Relaxed structures from a DFT study of Mg at the Σ5 (210)[001] symmetric tilt grain boundary in bcc Mo

They can include metastable forms and reference structures, such as a clean host or a free molecule. Learned potentials proposed many of the starting structures, and made any amorphous part.

A periodic cell (MgMo145), relaxed in r2SCAN with the first 21 atoms held:
146
Lattice="12.6031 0 0 0 7.0453 0 0 0 26.1918" pbc="T T T"
Mo 9.452 1.679 0
Mo 4.401 1.765 0.131
Mo 6.965 1.769 0.29
Mo 2.405 4.184 1.033
Mo 5.536 4.225 1.046
Mo 8.645 4.182 1.039
Mo 11.814 4.15 1.012
Mo 0.781 6.439 1.406
Mo 10.29 6.401 1.434
Mo 7.126 6.347 1.508
Mo 3.927 6.376 1.476
Mo 11.779 6.347 24.684
Mo 2.375 6.376 24.716
Mo 5.52 6.439 24.786
Mo 8.614 6.401 24.758
Mo 0.765 4.225 25.146
Mo 3.897 4.184 25.158
Mo 7.091 4.15 25.18
Mo 10.26 4.182 25.152
Mo 11.94 1.769 25.902
Mo 1.901 1.765 26.061
Mo 11.82 1.419 2.273
Mo 2.428 1.406 2.363
Mo 5.533 1.388 2.483
Mo 8.663 1.394 2.453
Mo 0.813 3.526 3.027
Mo 10.242 3.526 3.042
Mo 3.978 3.534 3.066
Mo 7.096 3.53 3.092
Mo 2.381 5.664 3.693
Mo 5.533 5.656 3.739
Mo 8.683 5.655 3.723
Mo 11.835 5.668 3.66
Mo 0.801 0.693 4.398
Mo 3.95 0.698 4.449
Mo 10.264 0.693 4.428
Mo 7.107 0.696 4.465
Mo 2.377 2.832 5.127
Mo 11.828 2.831 5.103
Mo 5.531 2.837 5.194
Mo 8.679 2.832 5.175
Mo 0.803 4.939 5.806
Mo 3.957 4.94 5.839
Mo 10.253 4.933 5.821
Mo 7.107 4.947 5.867
Mo 2.378 0.002 6.524
Mo 11.828 0.001 6.503
Mo 5.53 0.001 6.576
Mo 8.683 7.044 6.562
Mo 0.8 2.105 7.218
Mo 3.952 2.112 7.268
Mo 7.103 2.117 7.277
Mo 10.253 2.108 7.253
Mo 2.378 4.215 7.911
Mo 11.828 4.213 7.896
Mo 5.532 4.218 7.969
Mo 8.678 4.216 7.953
Mo 0.799 6.359 8.621
Mo 10.253 6.352 8.64
Mo 3.956 6.356 8.656
Mo 7.102 6.368 8.713
Mo 2.367 1.387 9.364
Mo 5.51 1.39 9.424
Mo 8.694 1.391 9.409
Mo 11.834 1.386 9.352
Mo 0.792 3.52 9.993
Mo 3.92 3.524 10.036
Mo 10.278 3.519 10.021
Mo 7.102 3.519 10.07
Mo 2.352 5.657 10.627
Mo 11.841 5.661 10.619
Mo 8.787 5.613 10.715
Mo 5.424 5.604 10.754
Mo 0.803 0.709 11.581
Mo 4.003 0.66 11.638
Mo 10.196 0.666 11.621
Mg 7.09 0.602 11.925
Mo 2.338 2.847 12.049
Mo 11.842 2.83 12.044
Mo 5.47 2.969 12.091
Mo 8.728 2.953 12.082
Mo 0.747 5.264 12.784
Mo 10.834 5.293 13.019
Mo 3.235 5.327 13.062
Mo 5.714 5.266 13.332
Mo 8.349 5.254 13.26
Mo 0.785 2.892 14.11
Mo 3.96 2.861 14.146
Mo 10.207 2.86 14.144
Mo 7.079 2.828 14.151
Mo 2.311 0.626 14.522
Mo 11.846 0.614 14.505
Mo 5.449 0.708 14.671
Mo 8.709 0.696 14.662
Mo 0.779 5.624 15.356
Mo 10.192 5.648 15.5
Mo 3.95 5.657 15.531
Mo 7.076 5.698 15.566
Mo 2.361 3.525 16.136
Mo 11.792 3.524 16.131
Mo 5.517 3.54 16.186
Mo 8.629 3.537 16.179
Mo 0.771 1.379 16.759
Mo 3.926 1.399 16.823
Mo 10.22 1.393 16.807
Mo 7.072 1.411 16.861
Mo 2.342 6.359 17.519
Mo 11.806 6.357 17.507
Mo 5.5 6.356 17.572
Mo 8.649 6.355 17.564
Mo 0.774 4.221 18.208
Mo 10.226 4.221 18.247
Mo 3.924 4.222 18.266
Mo 7.073 4.224 18.298
Mo 2.346 2.119 18.924
Mo 11.8 2.116 18.917
Mo 5.495 2.115 18.962
Mo 8.647 2.114 18.953
Mo 0.774 0.006 19.607
Mo 10.223 0.006 19.637
Mo 3.92 0.009 19.659
Mo 7.07 0.007 19.692
Mo 2.348 4.948 20.347
Mo 11.802 4.947 20.332
Mo 5.498 4.941 20.386
Mo 8.65 4.941 20.375
Mo 0.77 2.839 20.994
Mo 10.223 2.837 21.027
Mo 3.918 2.838 21.055
Mo 7.069 2.837 21.088
Mo 2.351 0.701 21.745
Mo 11.799 0.698 21.729
Mo 5.497 0.699 21.791
Mo 8.637 0.696 21.774
Mo 0.773 5.657 22.448
Mo 3.922 5.668 22.494
Mo 7.069 5.671 22.534
Mo 10.222 5.66 22.472
Mo 2.328 3.538 23.123
Mo 11.813 3.531 23.103
Mo 5.49 3.529 23.166
Mo 8.663 3.53 23.152
Mo 0.767 1.389 23.708
Mo 10.241 1.397 23.741
Mo 3.869 1.409 23.822
Mo 7.08 1.423 23.919

A periodic cell (MgMo145), relaxed in r2SCAN with the first 21 atoms held:
146
Lattice="12.6031 0 0 0 7.0453 0 0 0 26.1918" pbc="T T T"
Mo 9.452 1.679 0
Mo 4.401 1.765 0.131
Mo 6.965 1.769 0.29
Mo 2.405 4.184 1.033
Mo 5.536 4.225 1.046
Mo 8.645 4.182 1.039
Mo 11.814 4.15 1.012
Mo 0.781 6.439 1.406
Mo 10.29 6.401 1.434
Mo 7.126 6.347 1.508
Mo 3.927 6.376 1.476
Mo 11.779 6.347 24.684
Mo 2.375 6.376 24.716
Mo 5.52 6.439 24.786
Mo 8.614 6.401 24.758
Mo 0.765 4.225 25.146
Mo 3.897 4.184 25.158
Mo 7.091 4.15 25.18
Mo 10.26 4.182 25.152
Mo 11.94 1.769 25.902
Mo 1.901 1.765 26.061
Mo 11.816 1.423 2.282
Mo 2.424 1.406 2.362
Mo 5.533 1.385 2.474
Mo 8.668 1.394 2.454
Mo 0.809 3.527 3.029
Mo 3.975 3.532 3.062
Mo 7.099 3.526 3.085
Mo 10.244 3.533 3.052
Mo 2.375 5.664 3.69
Mo 5.533 5.655 3.729
Mo 8.688 5.656 3.725
Mo 11.832 5.669 3.67
Mo 0.796 0.697 4.409
Mo 3.945 0.693 4.433
Mo 10.266 0.694 4.431
Mo 7.112 0.697 4.465
Mo 2.371 2.831 5.123
Mo 11.827 2.833 5.126
Mo 5.531 2.837 5.171
Mo 8.687 2.832 5.178
Mo 0.795 4.934 5.811
Mo 3.951 4.945 5.83
Mo 10.26 4.941 5.841
Mo 7.114 4.941 5.851
Mo 2.365 0.001 6.52
Mo 5.533 0.003 6.55
Mo 11.829 0.001 6.526
Mo 8.692 7.043 6.569
Mo 0.794 2.108 7.244
Mo 3.948 2.106 7.235
Mo 7.111 2.111 7.276
Mo 10.257 2.115 7.259
Mo 2.37 4.212 7.903
Mo 5.533 4.215 7.934
Mo 11.826 4.215 7.928
Mo 8.688 4.216 7.963
Mo 0.796 6.352 8.63
Mo 3.951 6.361 8.636
Mo 7.112 6.357 8.665
Mo 10.255 6.365 8.695
Mo 2.378 1.385 9.36
Mo 5.521 1.387 9.382
Mo 8.665 1.387 9.418
Mo 11.842 1.388 9.388
Mo 0.823 3.518 10.012
Mo 3.94 3.521 10.005
Mo 7.076 3.525 10.042
Mo 10.255 3.515 10.056
Mo 2.384 5.66 10.617
Mo 5.502 5.656 10.642
Mo 11.932 5.616 10.695
Mo 8.584 5.599 10.759
Mo 0.744 0.675 11.61
Mo 3.961 0.708 11.598
Mo 7.158 0.661 11.645
Mg 10.237 0.607 11.915
Mo 2.386 2.832 12.046
Mo 5.489 2.857 12.056
Mo 11.881 2.949 12.072
Mo 8.626 2.974 12.092
Mo 3.859 5.268 12.8
Mo 1.33 5.304 12.997
Mo 6.342 5.355 13.085
Mo 11.45 5.249 13.226
Mo 8.822 5.273 13.346
Mo 10.223 2.83 14.147
Mo 0.755 2.867 14.137
Mo 3.936 2.896 14.116
Mo 7.105 2.868 14.146
Mo 2.389 0.612 14.507
Mo 5.453 0.636 14.536
Mo 11.86 0.695 14.649
Mo 8.589 0.712 14.665
Mo 3.933 5.624 15.372
Mo 0.737 5.647 15.484
Mo 7.088 5.657 15.546
Mo 10.222 5.699 15.556
Mo 2.34 3.523 16.136
Mo 5.508 3.521 16.152
Mo 8.66 3.543 16.184
Mo 11.777 3.539 16.166
Mo 0.77 1.394 16.795
Mo 3.921 1.379 16.777
Mo 7.069 1.398 16.83
Mo 10.219 1.412 16.845
Mo 2.354 6.356 17.512
Mo 5.488 6.357 17.537
Mo 11.8 6.358 17.547
Mo 8.643 6.359 17.566
Mo 0.776 4.221 18.236
Mo 3.924 4.22 18.23
Mo 7.066 4.221 18.28
Mo 10.219 4.225 18.276
Mo 2.353 2.116 18.922
Mo 5.492 2.117 18.942
Mo 11.799 2.115 18.935
Mo 8.637 2.115 18.955
Mo 0.782 0.008 19.625
Mo 3.925 0.005 19.633
Mo 7.058 0.009 19.677
Mo 10.214 0.007 19.659
Mo 2.354 4.946 20.345
Mo 11.801 4.947 20.35
Mo 5.494 4.941 20.371
Mo 8.639 4.944 20.377
Mo 0.775 2.84 21.008
Mo 3.921 2.836 21.037
Mo 10.215 2.839 21.04
Mo 7.061 2.837 21.079
Mo 2.357 0.7 21.745
Mo 11.797 0.698 21.739
Mo 5.493 0.7 21.781
Mo 8.63 0.697 21.776
Mo 0.775 5.659 22.456
Mo 3.924 5.666 22.484
Mo 7.064 5.674 22.526
Mo 10.218 5.659 22.482
Mo 2.33 3.539 23.122
Mo 11.813 3.529 23.111
Mo 5.488 3.532 23.157
Mo 8.66 3.531 23.152
Mo 0.769 1.389 23.712
Mo 10.239 1.398 23.745
Mo 3.871 1.409 23.818
Mo 7.078 1.424 23.916

A periodic cell (MgMo145), relaxed in r2SCAN with the first 21 atoms held:
146
Lattice="12.6031 0 0 0 7.0453 0 0 0 26.1918" pbc="T T T"
Mo 9.452 1.679 0
Mo 4.401 1.765 0.131
Mo 6.965 1.769 0.29
Mo 2.405 4.184 1.033
Mo 5.536 4.225 1.046
Mo 8.645 4.182 1.039
Mo 11.814 4.15 1.012
Mo 0.781 6.439 1.406
Mo 10.29 6.401 1.434
Mo 7.126 6.347 1.508
Mo 3.927 6.376 1.476
Mo 11.779 6.347 24.684
Mo 2.375 6.376 24.716
Mo 5.52 6.439 24.786
Mo 8.614 6.401 24.758
Mo 0.765 4.225 25.146
Mo 3.897 4.184 25.158
Mo 7.091 4.15 25.18
Mo 10.26 4.182 25.152
Mo 11.94 1.769 25.902
Mo 1.901 1.765 26.061
Mo 11.823 1.417 2.271
Mo 2.429 1.41 2.372
Mo 8.666 1.391 2.445
Mo 5.53 1.388 2.482
Mo 0.815 3.528 3.03
Mo 10.244 3.525 3.038
Mo 3.974 3.539 3.074
Mo 7.093 3.526 3.084
Mo 2.38 5.666 3.702
Mo 5.526 5.656 3.74
Mo 8.683 5.653 3.713
Mo 11.839 5.666 3.66
Mo 0.805 0.698 4.41
Mo 3.947 0.698 4.449
Mo 10.268 0.688 4.415
Mo 7.103 0.696 4.463
Mo 2.377 2.833 5.148
Mo 11.834 2.828 5.104
Mo 5.521 2.837 5.194
Mo 8.679 2.831 5.152
Mo 0.807 4.933 5.813
Mo 7.098 4.941 5.85
Mo 10.258 4.937 5.813
Mo 3.948 4.947 5.857
Mo 2.373 -0.001 6.546
Mo 8.678 0 6.537
Mo 11.837 7.044 6.504
Mo 5.518 0.001 6.575
Mo 0.803 2.108 7.246
Mo 10.255 2.103 7.224
Mo 3.944 2.118 7.269
Mo 7.097 2.11 7.273
Mo 2.377 4.215 7.942
Mo 8.677 4.213 7.921
Mo 11.833 4.21 7.896
Mo 5.52 4.218 7.968
Mo 0.801 6.351 8.634
Mo 10.251 6.357 8.626
Mo 3.946 6.367 8.708
Mo 7.094 6.356 8.661
Mo 2.356 1.387 9.401
Mo 5.537 1.392 9.422
Mo 8.682 1.385 9.371
Mo 11.821 1.384 9.353
Mo 0.766 3.518 10.017
Mo 7.123 3.522 10.038
Mo 10.25 3.518 9.997
Mo 3.941 3.517 10.064
Mo 8.695 5.657 10.635
Mo 11.81 5.656 10.614
Mo 2.264 5.609 10.715
Mo 5.628 5.607 10.747
Mo 0.847 0.669 11.616
Mo 7.037 0.66 11.64
Mo 10.245 0.707 11.587
Mg 3.946 0.603 11.921
Mo 11.798 2.836 12.046
Mo 8.697 2.838 12.051
Mo 2.311 2.956 12.078
Mo 5.567 2.968 12.09
Mo 10.279 5.26 12.788
Mo 0.185 5.32 13.02
Mo 7.781 5.311 13.061
Mo 2.663 5.255 13.27
Mo 5.299 5.27 13.319
Mo 3.945 2.831 14.148
Mo 0.816 2.866 14.137
Mo 7.064 2.86 14.149
Mo 10.236 2.89 14.113
Mo 8.708 0.624 14.523
Mo 11.772 0.618 14.508
Mo 2.308 0.702 14.656
Mo 5.57 0.706 14.67
Mo 10.233 5.622 15.359
Mo 0.82 5.653 15.501
Mo 7.065 5.652 15.529
Mo 3.94 5.7 15.563
Mo 8.649 3.521 16.145
Mo 11.819 3.525 16.13
Mo 2.381 3.541 16.171
Mo 5.494 3.54 16.187
Mo 0.784 1.397 16.799
Mo 7.082 1.395 16.827
Mo 10.232 1.377 16.765
Mo 3.936 1.413 16.855
Mo 8.665 6.355 17.527
Mo 11.802 6.359 17.508
Mo 2.358 6.359 17.554
Mo 5.511 6.356 17.571
Mo 0.779 4.222 18.24
Mo 10.231 4.221 18.215
Mo 3.937 4.226 18.289
Mo 7.087 4.22 18.274
Mo 2.355 2.116 18.942
Mo 8.655 2.115 18.935
Mo 11.8 2.118 18.915
Mo 5.511 2.114 18.963
Mo 0.773 0.009 19.628
Mo 10.223 0.004 19.616
Mo 3.937 0.008 19.675
Mo 7.086 0.008 19.674
Mo 11.8 4.948 20.333
Mo 2.354 4.947 20.362
Mo 5.512 4.94 20.386
Mo 8.655 4.942 20.359
Mo 0.77 2.84 21.01
Mo 10.223 2.838 21.01
Mo 3.929 2.838 21.066
Mo 7.08 2.836 21.077
Mo 11.797 0.698 21.729
Mo 2.357 0.699 21.755
Mo 5.507 0.699 21.792
Mo 8.644 0.697 21.763
Mo 0.774 5.658 22.457
Mo 3.93 5.666 22.503
Mo 7.077 5.674 22.525
Mo 10.223 5.659 22.463
Mo 2.33 3.535 23.13
Mo 8.667 3.533 23.143
Mo 11.813 3.531 23.103
Mo 5.496 3.529 23.165
Mo 0.769 1.388 23.712
Mo 10.242 1.398 23.737
Mo 3.874 1.409 23.827
Mo 7.087 1.424 23.915

A periodic cell (MgMo145), relaxed in r2SCAN with the first 21 atoms held:
146
Lattice="12.6031 0 0 0 7.0453 0 0 0 26.1918" pbc="T T T"
Mo 9.452 1.679 0
Mo 4.401 1.765 0.131
Mo 6.965 1.769 0.29
Mo 2.405 4.184 1.033
Mo 5.536 4.225 1.046
Mo 8.645 4.182 1.039
Mo 11.814 4.15 1.012
Mo 0.781 6.439 1.406
Mo 10.29 6.401 1.434
Mo 7.126 6.347 1.508
Mo 3.927 6.376 1.476
Mo 11.779 6.347 24.684
Mo 2.375 6.376 24.716
Mo 5.52 6.439 24.786
Mo 8.614 6.401 24.758
Mo 0.765 4.225 25.146
Mo 3.897 4.184 25.158
Mo 7.091 4.15 25.18
Mo 10.26 4.182 25.152
Mo 11.94 1.769 25.902
Mo 1.901 1.765 26.061
Mo 11.822 1.421 2.281
Mo 2.424 1.409 2.372
Mo 8.667 1.389 2.444
Mo 5.53 1.385 2.474
Mo 0.812 3.533 3.039
Mo 10.246 3.527 3.041
Mo 3.971 3.533 3.066
Mo 7.094 3.522 3.08
Mo 2.372 5.665 3.703
Mo 5.526 5.654 3.729
Mo 8.687 5.653 3.712
Mo 11.838 5.669 3.67
Mo 0.801 0.698 4.413
Mo 3.94 0.698 4.449
Mo 7.105 0.69 4.449
Mo 10.271 0.693 4.427
Mo 11.834 2.831 5.126
Mo 2.368 2.834 5.152
Mo 5.52 2.835 5.171
Mo 8.684 2.829 5.151
Mo 0.799 4.941 5.833
Mo 3.938 4.94 5.84
Mo 7.102 4.944 5.839
Mo 10.263 4.933 5.82
Mo 5.512 0.002 6.549
Mo 8.689 7.042 6.537
Mo 11.835 7.044 6.527
Mo 2.362 7.044 6.551
Mo 7.099 2.104 7.242
Mo 0.796 2.114 7.251
Mo 3.937 2.111 7.27
Mo 10.261 2.108 7.252
Mo 5.518 4.215 7.932
Mo 8.682 4.21 7.916
Mo 11.832 4.213 7.929
Mo 2.365 4.217 7.95
Mo 7.095 6.361 8.642
Mo 10.255 6.352 8.638
Mo 0.794 6.364 8.69
Mo 3.936 6.355 8.658
Mo 2.382 1.387 9.409
Mo 5.524 1.386 9.382
Mo 8.668 1.385 9.368
Mo 11.812 1.386 9.389
Mo 3.964 3.523 10.036
Mo 7.098 3.52 10.01
Mo 10.218 3.518 10.019
Mo 0.787 3.512 10.051
Mo 5.541 5.657 10.646
Mo 8.658 5.657 10.62
Mo 2.466 5.602 10.747
Mo 11.72 5.612 10.7
Mo 3.88 0.662 11.636
Mo 7.081 0.708 11.601
Mo 10.298 0.674 11.617
Mg 0.8 0.606 11.912
Mo 8.65 2.835 12.052
Mo 5.546 2.852 12.055
Mo 2.41 2.974 12.086
Mo 11.759 2.95 12.075
Mo 7.169 5.264 12.805
Mo 9.693 5.321 13.003
Mo 4.681 5.339 13.082
Mo 12.168 5.253 13.239
Mo 2.194 5.273 13.331
Mo 0.799 2.834 14.145
Mo 3.915 2.866 14.145
Mo 7.083 2.893 14.121
Mo 10.267 2.874 14.139
Mo 5.561 0.636 14.53
Mo 8.627 0.616 14.515
Mo 11.757 0.701 14.646
Mo 2.425 0.71 14.662
Mo 7.083 5.627 15.374
Mo 3.924 5.656 15.54
Mo 10.275 5.653 15.493
Mo 0.793 5.704 15.553
Mo 8.67 3.525 16.141
Mo 2.349 3.545 16.178
Mo 5.501 3.523 16.152
Mo 11.835 3.543 16.166
Mo 0.786 1.417 16.839
Mo 3.941 1.4 16.823
Mo 7.088 1.38 16.784
Mo 10.235 1.397 16.801
Mo 5.524 6.357 17.535
Mo 8.654 6.357 17.522
Mo 11.809 6.361 17.547
Mo 2.365 6.362 17.557
Mo 7.087 4.221 18.239
Mo 10.229 4.225 18.245
Mo 0.786 4.229 18.269
Mo 3.946 4.222 18.27
Mo 2.366 2.117 18.947
Mo 5.516 2.117 18.944
Mo 8.65 2.119 18.931
Mo 11.802 2.118 18.934
Mo 0.784 0.011 19.65
Mo 10.215 0.009 19.635
Mo 3.95 0.01 19.66
Mo 7.082 0.007 19.65
Mo 11.801 4.95 20.35
Mo 2.366 4.949 20.364
Mo 5.515 4.942 20.371
Mo 8.649 4.944 20.358
Mo 0.778 2.844 21.023
Mo 10.219 2.84 21.025
Mo 3.937 2.837 21.057
Mo 7.078 2.838 21.058
Mo 11.799 0.699 21.739
Mo 2.365 0.7 21.757
Mo 5.511 0.701 21.782
Mo 8.639 0.7 21.762
Mo 0.779 5.659 22.468
Mo 3.936 5.669 22.496
Mo 7.076 5.672 22.515
Mo 10.221 5.662 22.471
Mo 2.335 3.536 23.13
Mo 8.665 3.535 23.143
Mo 11.814 3.53 23.111
Mo 5.497 3.532 23.158
Mo 0.771 1.389 23.717
Mo 10.24 1.399 23.741
Mo 3.877 1.409 23.824
Mo 7.087 1.423 23.908

A periodic cell (MgMo145), relaxed in r2SCAN with the first 21 atoms held:
146
Lattice="12.6031 0 0 0 7.0453 0 0 0 26.1918" pbc="T T T"
Mo 9.452 1.679 0
Mo 4.401 1.765 0.131
Mo 6.965 1.769 0.29
Mo 2.405 4.184 1.033
Mo 5.536 4.225 1.046
Mo 8.645 4.182 1.039
Mo 11.814 4.15 1.012
Mo 0.781 6.439 1.406
Mo 10.29 6.401 1.434
Mo 7.126 6.347 1.508
Mo 3.927 6.376 1.476
Mo 11.779 6.347 24.684
Mo 2.375 6.376 24.716
Mo 5.52 6.439 24.786
Mo 8.614 6.401 24.758
Mo 0.765 4.225 25.146
Mo 3.897 4.184 25.158
Mo 7.091 4.15 25.18
Mo 10.26 4.182 25.152
Mo 11.94 1.769 25.902
Mo 1.901 1.765 26.061
Mo 11.821 1.417 2.274
Mo 2.43 1.405 2.37
Mo 5.533 1.383 2.483
Mo 8.663 1.39 2.451
Mo 0.816 3.524 3.027
Mo 10.244 3.522 3.039
Mo 3.978 3.531 3.069
Mo 7.097 3.524 3.09
Mo 8.684 5.649 3.722
Mo 2.384 5.66 3.698
Mo 5.532 5.651 3.744
Mo 11.839 5.662 3.661
Mo 0.805 0.689 4.4
Mo 10.268 0.684 4.42
Mo 3.952 0.692 4.45
Mo 7.107 0.689 4.465
Mo 2.382 2.829 5.138
Mo 11.834 2.823 5.103
Mo 5.53 2.831 5.197
Mo 8.68 2.824 5.167
Mo 0.809 4.931 5.813
Mo 3.958 4.935 5.847
Mo 10.259 4.927 5.817
Mo 7.107 4.937 5.864
Mo 2.383 7.041 6.535
Mo 11.834 7.037 6.505
Mo 5.529 7.038 6.587
Mo 8.684 7.035 6.559
Mo 0.805 2.095 7.23
Mo 10.258 2.095 7.24
Mo 3.953 2.105 7.272
Mo 7.102 2.1 7.28
Mo 2.381 4.205 7.93
Mo 8.682 4.201 7.947
Mo 11.836 4.198 7.887
Mo 5.531 4.207 7.988
Mo 0.809 6.343 8.63
Mo 10.26 6.334 8.632
Mo 3.961 6.346 8.676
Mo 7.108 6.346 8.69
Mo 11.828 1.387 9.343
Mo 2.377 1.382 9.377
Mo 5.532 1.365 9.437
Mo 8.685 1.366 9.393
Mo 0.78 3.508 10.003
Mo 10.264 3.509 10.017
Mo 3.938 3.512 10.05
Mo 7.107 3.506 10.061
Mo 11.837 5.659 10.583
Mo 2.356 5.64 10.664
Mo 8.705 5.631 10.713
Mo 5.521 5.614 10.834
Mo 0.833 0.688 11.606
Mo 10.219 0.681 11.565
Mo 3.983 0.635 11.669
Mo 7.07 0.612 11.704
Mo 11.815 2.779 12.045
Mo 8.697 2.843 12.059
Mo 2.339 2.87 12.051
Mo 5.51 2.898 12.082
Mo 0.604 5.269 12.835
Mg 10.572 5.193 12.854
Mo 3.035 5.345 13.136
Mo 8.019 5.311 13.207
Mo 5.543 5.287 13.396
Mo 10.2 2.792 14.13
Mo 0.796 2.911 14.109
Mo 3.955 2.859 14.135
Mo 7.059 2.861 14.147
Mo 11.824 0.634 14.546
Mo 2.332 0.669 14.533
Mo 5.496 0.712 14.612
Mo 8.672 0.684 14.616
Mo 0.811 5.652 15.394
Mo 10.186 5.663 15.471
Mo 3.938 5.672 15.569
Mo 7.064 5.678 15.577
Mo 2.368 3.528 16.143
Mo 11.791 3.545 16.12
Mo 5.499 3.536 16.192
Mo 8.636 3.545 16.159
Mo 0.762 1.397 16.762
Mo 3.921 1.407 16.831
Mo 7.08 1.414 16.841
Mo 10.226 1.407 16.804
Mo 2.339 6.367 17.528
Mo 8.665 6.366 17.544
Mo 11.794 6.364 17.498
Mo 5.5 6.367 17.573
Mo 0.772 4.23 18.209
Mo 10.225 4.23 18.237
Mo 3.923 4.226 18.28
Mo 7.076 4.225 18.291
Mo 2.346 2.123 18.925
Mo 8.646 2.119 18.943
Mo 11.796 2.123 18.91
Mo 5.496 2.118 18.964
Mo 0.769 0.013 19.607
Mo 10.22 0.012 19.632
Mo 3.921 0.012 19.664
Mo 7.073 0.012 19.686
Mo 2.345 4.952 20.35
Mo 11.797 4.954 20.329
Mo 5.499 4.946 20.385
Mo 8.649 4.947 20.366
Mo 0.769 2.846 20.997
Mo 10.22 2.843 21.023
Mo 3.919 2.84 21.058
Mo 7.069 2.841 21.084
Mo 2.351 0.703 21.747
Mo 11.797 0.704 21.727
Mo 5.498 0.701 21.792
Mo 8.638 0.701 21.77
Mo 0.771 5.662 22.45
Mo 3.922 5.668 22.497
Mo 7.07 5.675 22.532
Mo 10.221 5.664 22.47
Mo 2.326 3.539 23.124
Mo 8.663 3.535 23.148
Mo 11.811 3.535 23.101
Mo 5.49 3.531 23.164
Mo 0.766 1.391 23.71
Mo 10.24 1.4 23.74
Mo 3.869 1.409 23.823
Mo 7.08 1.424 23.918

A periodic cell (MgMo145), relaxed in r2SCAN with the first 21 atoms held:
146
Lattice="12.6031 0 0 0 7.0453 0 0 0 26.1918" pbc="T T T"
Mo 9.452 1.679 0
Mo 4.401 1.765 0.131
Mo 6.965 1.769 0.29
Mo 2.405 4.184 1.033
Mo 5.536 4.225 1.046
Mo 8.645 4.182 1.039
Mo 11.814 4.15 1.012
Mo 0.781 6.439 1.406
Mo 10.29 6.401 1.434
Mo 7.126 6.347 1.508
Mo 3.927 6.376 1.476
Mo 11.779 6.347 24.684
Mo 2.375 6.376 24.716
Mo 5.52 6.439 24.786
Mo 8.614 6.401 24.758
Mo 0.765 4.225 25.146
Mo 3.897 4.184 25.158
Mo 7.091 4.15 25.18
Mo 10.26 4.182 25.152
Mo 11.94 1.769 25.902
Mo 1.901 1.765 26.061
Mo 11.818 1.423 2.275
Mo 2.427 1.413 2.371
Mo 5.528 1.392 2.483
Mo 8.659 1.396 2.45
Mo 0.812 3.534 3.031
Mo 10.241 3.53 3.04
Mo 3.972 3.542 3.073
Mo 7.091 3.531 3.087
Mo 2.376 5.673 3.701
Mo 5.524 5.662 3.743
Mo 8.68 5.659 3.716
Mo 11.835 5.673 3.66
Mo 0.8 0.703 4.405
Mo 3.943 0.705 4.45
Mo 10.264 0.696 4.417
Mo 7.1 0.701 4.461
Mo 2.372 2.843 5.143
Mo 11.828 2.84 5.108
Mo 5.519 2.847 5.195
Mo 8.673 2.839 5.16
Mo 0.8 4.946 5.816
Mo 10.252 4.945 5.815
Mo 3.943 4.953 5.852
Mo 7.094 4.951 5.855
Mo 2.37 0.013 6.543
Mo 8.672 0.01 6.545
Mo 11.83 0.012 6.505
Mo 5.513 0.013 6.586
Mo 0.795 2.119 7.242
Mo 10.248 2.116 7.235
Mo 3.939 2.124 7.276
Mo 7.093 2.121 7.275
Mo 2.37 4.23 7.943
Mo 8.67 4.224 7.926
Mo 11.827 4.224 7.9
Mo 5.517 4.229 7.986
Mo 0.809 6.366 8.641
Mo 10.245 6.366 8.625
Mo 3.935 6.362 8.688
Mo 7.082 6.367 8.673
Mo 2.367 1.407 9.379
Mo 5.505 1.396 9.433
Mo 8.664 1.405 9.371
Mo 11.826 1.413 9.351
Mo 0.774 3.545 10.027
Mo 10.241 3.534 10.004
Mo 3.927 3.543 10.068
Mo 7.107 3.528 10.055
Mo 8.682 5.671 10.635
Mo 11.806 5.676 10.608
Mo 2.322 5.664 10.71
Mo 5.548 5.651 10.806
Mo 3.957 0.634 11.642
Mo 0.807 0.693 11.571
Mo 10.235 0.709 11.588
Mo 7.067 0.664 11.666
Mo 11.794 2.863 12.048
Mo 2.328 2.797 12.06
Mo 5.527 2.912 12.084
Mo 8.691 2.855 12.06
Mo 10.301 5.287 12.806
Mo 0.181 5.322 12.952
Mo 7.791 5.331 13.069
Mg 2.725 5.203 13.323
Mo 5.356 5.27 13.365
Mo 0.815 2.849 14.13
Mo 3.937 2.782 14.145
Mo 7.063 2.861 14.145
Mo 10.227 2.896 14.114
Mo 8.701 0.637 14.531
Mo 11.791 0.609 14.489
Mo 2.332 0.685 14.617
Mo 5.551 0.69 14.589
Mo 10.226 5.614 15.367
Mo 0.818 5.633 15.463
Mo 7.075 5.641 15.534
Mo 3.954 5.66 15.607
Mo 11.817 3.507 16.131
Mo 2.376 3.513 16.166
Mo 5.497 3.509 16.19
Mo 8.649 3.509 16.151
Mo 0.79 1.368 16.788
Mo 3.937 1.391 16.841
Mo 7.089 1.381 16.825
Mo 10.24 1.365 16.763
Mo 2.364 6.338 17.547
Mo 8.67 6.344 17.526
Mo 11.815 6.346 17.499
Mo 5.522 6.344 17.563
Mo 0.783 4.203 18.233
Mo 10.236 4.206 18.213
Mo 3.942 4.2 18.295
Mo 7.091 4.204 18.273
Mo 2.36 2.098 18.939
Mo 8.658 2.103 18.931
Mo 11.803 2.101 18.911
Mo 5.515 2.095 18.962
Mo 0.779 7.038 19.62
Mo 10.228 7.037 19.615
Mo 3.938 7.038 19.669
Mo 7.09 7.041 19.676
Mo 11.805 4.937 20.327
Mo 2.358 4.934 20.358
Mo 5.514 4.93 20.381
Mo 8.66 4.93 20.359
Mo 0.773 2.828 21.006
Mo 10.226 2.828 21.012
Mo 3.931 2.824 21.067
Mo 7.082 2.828 21.076
Mo 11.801 0.689 21.726
Mo 2.359 0.688 21.753
Mo 5.509 0.688 21.792
Mo 8.647 0.689 21.761
Mo 0.776 5.649 22.453
Mo 3.932 5.657 22.5
Mo 7.08 5.665 22.525
Mo 10.226 5.652 22.463
Mo 2.332 3.528 23.129
Mo 8.669 3.525 23.145
Mo 11.815 3.524 23.101
Mo 5.497 3.523 23.165
Mo 0.77 1.383 23.712
Mo 10.243 1.391 23.738
Mo 3.876 1.402 23.827
Mo 7.088 1.419 23.913
